Relaxed crystal structures

Ca2Mn2Si2C (C2/m), relaxed in r2SCAN:
{"group": "C2/m", "cell": {"a": 10.887, "b": 4.054, "c": 7.083, "beta": 129.82}, "sites": [["Ca", "4i", 0.4312, 0, 0.7005], ["Mn", "4i", 0.1989, 0, 0.0843], ["Si", "4i", 0.1442, 0, 0.6956], ["C", "2a", 0, 0, 0]]}

ThMn2SiC (Cmcm), relaxed in r2SCAN:
{"group": "Cmcm", "cell": {"a": 3.844, "b": 11.27, "c": 7.253}, "sites": [["Th", "4c", 0, 0.5431, 0.25], ["Mn", "8f", 0, 0.8332, 0.0592], ["Si", "4c", 0, 0.267, 0.25], ["C", "4a", 0, 0, 0]]}

La2Mn2Si2C (C2/m), relaxed in r2SCAN:
{"group": "C2/m", "cell": {"a": 11.367, "b": 4.158, "c": 7.359, "beta": 130.75}, "sites": [["La", "4i", 0.4333, 0, 0.7072], ["Mn", "4i", 0.2005, 0, 0.0846], ["Si", "4i", 0.1438, 0, 0.6933], ["C", "2a", 0, 0, 0]]}

YMnC (P42/nnm), relaxed in r2SCAN:
{"group": "P4_2/nnm", "origin": 2, "cell": {"a": 5.436, "c": 6.738}, "sites": [["Y", "4c", 0.25, 0.25, 0.25], ["Mn", "4g", 0.75, 0.25, 0.0151], ["C", "4e", 0, 0, 0.5]]}

CaMnC (P42/nnm), relaxed in r2SCAN:
{"group": "P4_2/nnm", "origin": 2, "cell": {"a": 5.401, "c": 7.186}, "sites": [["Ca", "4c", 0.25, 0.25, 0.25], ["Mn", "4g", 0.75, 0.25, 0.0229], ["C", "4e", 0, 0, 0.5]]}

CaMnC (P4/nmm), relaxed in r2SCAN:
{"group": "P4/nmm", "origin": 1, "cell": {"a": 3.417, "c": 8.421}, "sites": [["Mn", "2a", 0, 0, 0], ["C", "2c", 0, 0.5, 0.1249], ["Ca", "2c", 0, 0.5, 0.6995]]}

ThMnSiC (P4/nmm), relaxed in r2SCAN:
{"group": "P4/nmm", "origin": 1, "cell": {"a": 3.855, "c": 8.879}, "sites": [["Mn", "2a", 0, 0, 0], ["Si", "2c", 0, 0.5, 0.1687], ["C", "2c", 0, 0.5, 0.3777], ["Th", "2c", 0, 0.5, 0.6537]]}

Ba2Mn2CP2 (C2/m), relaxed in r2SCAN:
{"group": "C2/m", "cell": {"a": 5.722, "b": 5.679, "c": 20.653, "beta": 96.47}, "sites": [["C", "4i", 0.1032, 0, 0.0144], ["Ba", "4i", 0.5869, 0, 0.0917], ["P", "4i", 0.1224, 0, 0.1858], ["Mn", "8j", 0.3993, 0.25, 0.2521], ["P", "4i", 0.6769, 0, 0.3201], ["Ba", "4i", 0.2095, 0, 0.4003]]}

Sr2Mn2CP2 (C2/m), relaxed in r2SCAN:
{"group": "C2/m", "cell": {"a": 5.547, "b": 5.566, "c": 19.558, "beta": 97.13}, "sites": [["C", "4i", 0.1109, 0, 0.0119], ["Sr", "4i", 0.5773, 0, 0.0923], ["P", "4i", 0.1117, 0, 0.1835], ["Mn", "8j", 0.3931, 0.25, 0.2556], ["P", "4i", 0.6754, 0, 0.3295], ["Sr", "4i", 0.2094, 0, 0.4073]]}

Ba5Mn6C2P6 (Cm), relaxed in r2SCAN:
{"group": "Cm", "cell": {"a": 5.718, "b": 5.688, "c": 27.067, "beta": 88.86}, "sites": [["C", "2a", 0.0963, 0, 0.0109], ["C", "2a", 0.9035, 0, 0.9891], ["Ba", "2a", 0.5432, 0, 0.0692], ["P", "2a", 0.0335, 0, 0.1408], ["Mn", "4b", 0.2787, 0.25, 0.1911], ["P", "2a", 0.5237, 0, 0.2427], ["Ba", "2a", 0.018, 0, 0.3034], ["Ba", "2a", 0.5039, 0, 0.4547], ["P", "2a", 0.9981, 0, 0.5155], ["Mn", "4b", 0.2433, 0.25, 0.567], ["P", "2a", 0.4885, 0, 0.6171], ["Ba", "2a", 0.9818, 0, 0.6881], ["P", "2a", 0.4753, 0, 0.7578], ["Mn", "4b", 0.2204, 0.25, 0.8084], ["P", "2a", 0.9656, 0, 0.859], ["Ba", "2a", 0.4561, 0, 0.9298]]}

Mn3GaC (Pm-3m), relaxed in r2SCAN:
{"group": "Pm-3m", "cell": {"a": 3.978}, "sites": [["Ga", "1a", 0, 0, 0], ["C", "1b", 0.5, 0.5, 0.5], ["Mn", "3c", 0, 0.5, 0.5]]}

Ba5Mn6C2P6 (I4/mmm), relaxed in r2SCAN:
{"group": "I4/mmm", "cell": {"a": 4.098, "c": 51.602}, "sites": [["Ba", "2b", 0, 0, 0.5], ["C", "4e", 0, 0, 0.0124], ["Ba", "4e", 0, 0, 0.0683], ["P", "4e", 0, 0, 0.4021], ["Mn", "8g", 0, 0.5, 0.1251], ["P", "4e", 0, 0, 0.1508], ["Ba", "4e", 0, 0, 0.3123], ["P", "4e", 0, 0, 0.2239], ["Mn", "4d", 0, 0.5, 0.25]]}

Ba5Mn6C2P6 (Pm), relaxed in r2SCAN:
{"group": "Pm", "cell": {"a": 4.049, "b": 3.997, "c": 27.427, "beta": 97.49}, "sites": [["C", "1b", 0.3935, 0.5, 0.011], ["C", "1b", 0.128, 0.5, 0.9813], ["Ba", "1a", -0.1091, 0, 0.0664], ["P", "1b", 0.4448, 0.5, 0.1382], ["Mn", "1a", 0.4894, 0, 0.1886], ["Mn", "1b", -0.0114, 0.5, 0.1879], ["P", "1a", 0.0342, 0, 0.2397], ["Ba", "1b", 0.5877, 0.5, 0.3003], ["Ba", "1a", 0.2207, 0, 0.4508], ["P", "1b", 0.7742, 0.5, 0.5115], ["Mn", "1a", 0.8198, 0, 0.5632], ["Mn", "1b", 0.3192, 0.5, 0.5625], ["P", "1a", 0.3636, 0, 0.6128], ["Ba", "1b", 0.926, 0.5, 0.6835], ["P", "1a", 0.4874, 0, 0.753], ["Mn", "1a", 1.0314, 0, 0.803], ["Mn", "1b", 0.5322, 0.5, 0.8039], ["P", "1b", 1.0763, 0.5, 0.8538], ["Ba", "1a", 0.6301, 0, 0.9249]]}
